Relaxed structures: amorphous Si91Al9 oxynitride with 35% N

A learned potential made each cell by melting and quenching, and DFT then relaxed it at 0 K.

A cell of the glass, with its volume free (Al3N21O39Si33), relaxed in r2SCAN+rVV10:
96
Lattice="10.4275 0 0 0 10.4275 0 0 0 10.4275" pbc="T T T"
Si 3.042 7.101 0.067
N 4.5 6.163 0.15
Si 3.446 2.325 0.349
O 9.986 2.702 0.285
Al 6.485 2.835 0.361
O 3.327 3.946 0.463
N 7.591 4.455 0.455
O 1.569 6.501 0.458
Si 10.367 6.64 0.495
O 4.947 1.855 0.671
O 9.9 8.189 0.732
N 7.589 1.561 1.196
O 3.446 8.224 1.152
N 2.067 1.892 1.258
Si 1.554 0.287 1.362
Si 4.204 4.97 1.353
Si 9.26 1.832 1.477
N 6.771 6.926 1.559
N 10.27 0.341 1.72
O 9.849 5.62 1.653
Si 7.04 5.211 1.88
N 5.612 4.188 1.955
Si 9.522 9.222 1.974
Si 6.71 0.513 2.252
N 7.919 9.605 2.3
Si 3.911 9.048 2.449
N 5.539 9.565 2.395
Si 6.805 8.36 2.607
N 2.639 10.155 2.599
O 9.404 2.994 2.678
O 3.48 5.622 2.673
Si 2.103 2.654 2.786
Si 10.097 4.466 2.776
N 1.321 4.16 2.911
O 3.675 2.914 3.031
O 9.947 8.225 3.21
Si 5.205 3.25 3.379
O 7.536 5.089 3.406
N 6.063 1.744 3.504
Si 2.278 5.314 3.764
O 3.865 8.169 3.857
N 1.639 1.74 4.146
O 9.85 5.393 4.106
N 1.556 6.86 4.091
Si 2.573 0.343 4.211
Si 10.3 6.968 4.176
O 7.115 7.88 4.176
N 5.212 4.189 4.842
Si 2.525 8.069 4.781
O 4.115 0.425 4.854
Si 5.644 1.012 5.002
Al 6.877 4.92 4.989
O 1.846 9.538 5.004
O 7.09 0.189 5.187
N 2.498 4.498 5.272
Al 1.308 3.015 5.415
O 9.479 7.38 5.521
Si 7.921 7.765 5.578
O 10.105 3.068 6.048
O 7.587 3.891 6.127
Si 4.015 4.469 6.059
O 9.875 0.207 6.218
O 7.084 6.427 6.176
Si 8.248 0.084 6.317
O 2.8 7.621 6.287
O 5.538 1.73 6.482
O 7.953 8.947 6.706
O 1.754 1.786 6.866
Si 8.77 3.233 6.888
N 4.572 5.776 7.082
O 8.007 1.576 7.164
Si 0.583 0.636 7.314
O 3.669 3.413 7.283
Si 6.069 6.523 7.53
Si 3.749 7.254 7.494
N 5.294 8.062 7.573
O 1.436 9.819 7.835
Si 6.398 1.639 7.851
Si 2.489 2.74 8.08
O 6.441 0.096 8.362
O 10.271 1.406 8.529
N 8.953 3.834 8.465
O 1.244 3.601 8.691
Si 5.423 9.316 8.71
O 3.969 10.027 8.797
N 2.838 7.713 8.913
O 6.313 2.728 8.973
N 6.916 6.21 8.978
Si 2.478 9.408 9.009
Si 10.243 2.929 9.161
O 3.072 1.86 9.256
Si 8.244 5.123 9.465
O 9.571 6.096 9.624
O 5.911 8.56 10.062
Si 6.049 6.961 10.389
O 1.81 9.901 10.396

A cell of the glass, with its volume free (Al4N22O41Si34), relaxed in r2SCAN+rVV10:
101
Lattice="10.8052 0 0 0 10.8052 0 0 0 10.8052" pbc="T T T"
Si 1.877 1.438 0.026
O 3.167 2.466 0.007
N 0.417 2.218 0.111
Si 10.455 8.64 0.128
Si 10.531 5.707 0.153
N 1.452 5.892 0.154
N 1.356 8.655 0.185
O 6.841 8.736 0.408
O 9.92 7.2 0.65
N 5.997 2.707 0.742
Si 4.99 6.22 0.725
Si 4.333 3.124 0.94
O 3.428 7.103 0.883
Si 6.819 10.273 0.889
Si 9.884 2.797 0.963
O 10.089 4.476 1.121
N 4.037 4.782 1.111
N 2.464 0.283 1.332
O 10.601 10.076 1.272
Si 2.604 5.646 1.391
Si 1.509 9.715 1.469
O 8.138 10.658 1.837
N 5.543 0.128 1.934
O 5.542 6.969 2.04
Si 6.007 1.83 2.212
Si 3.885 0.554 2.308
Si 9.6 0.078 2.469
N 9.856 1.851 2.519
N 4.241 2.262 2.517
O 7.429 5.343 2.724
O 1.557 8.864 2.828
O 2.07 5.86 2.862
O 7.787 8.113 2.946
Si 6.784 6.822 3.029
N 6.748 2.478 3.549
O 1.339 1.843 3.705
O 0.313 4.238 3.701
Si 10.736 2.652 3.809
Si 6.962 4.192 3.805
N 9.933 9.638 3.756
O 3.438 0.197 3.866
Si 0.546 8.591 4.082
O 5.406 4.511 4.232
Si 1.136 5.57 4.158
Al 4.993 2.847 4.336
Si 8.422 8.867 4.251
N 0.138 6.94 4.514
O 6.18 6.867 4.5
Si 2.464 1.244 4.652
O 8.082 4.381 4.945
O 7.54 10.054 4.937
O 3.371 2.53 5.201
O 10.019 2.564 5.242
O 8.62 7.629 5.302
O 1.606 8.882 5.285
O 2.202 5.356 5.356
Al 5.233 7.369 5.742
O 1.79 0.58 5.913
Si 9.855 6.761 5.91
Si 9.105 3.711 6.002
O 5.471 2.711 6.253
O 5.775 8.851 6.305
N 9.944 5.145 6.521
Si 1.83 9.873 6.507
Si 6.98 9.907 6.494
Si 3.938 2.87 6.791
Si 2.79 5.71 6.847
N 3.883 7.041 6.86
O 8.313 2.909 7.121
O 3.602 4.349 7.242
O 8.298 9.408 7.304
N 6.386 0.373 7.43
Al 6.784 2.163 7.372
O 10.064 7.51 7.36
O 0.523 9.808 7.411
N 3.217 9.776 7.484
O 3.316 1.778 7.733
O 1.487 5.804 7.817
Si 0.046 5.032 8.017
Si 4.047 8.341 8.058
O 0.176 3.464 8.266
Si 9.053 8.407 8.292
Si 3.146 0.359 8.524
O 9.912 0.918 8.508
Si 0.151 10.578 8.775
O 6.369 2.706 8.948
N 5.494 8.869 8.913
Si 5.878 10.601 8.979
O 7.946 7.558 9.095
O 3.024 7.658 9.155
Al 10.101 2.401 9.319
N 1.684 0.405 9.422
O 10.14 5.619 9.387
O 4.408 0.342 9.505
N 9.984 9.264 9.484
Si 6.501 7.801 9.85
N 5.766 6.355 10.136
N 6.906 0.382 10.253
Si 7.061 2.174 10.289
Si 2.275 7.359 10.49
N 8.684 2.602 10.581
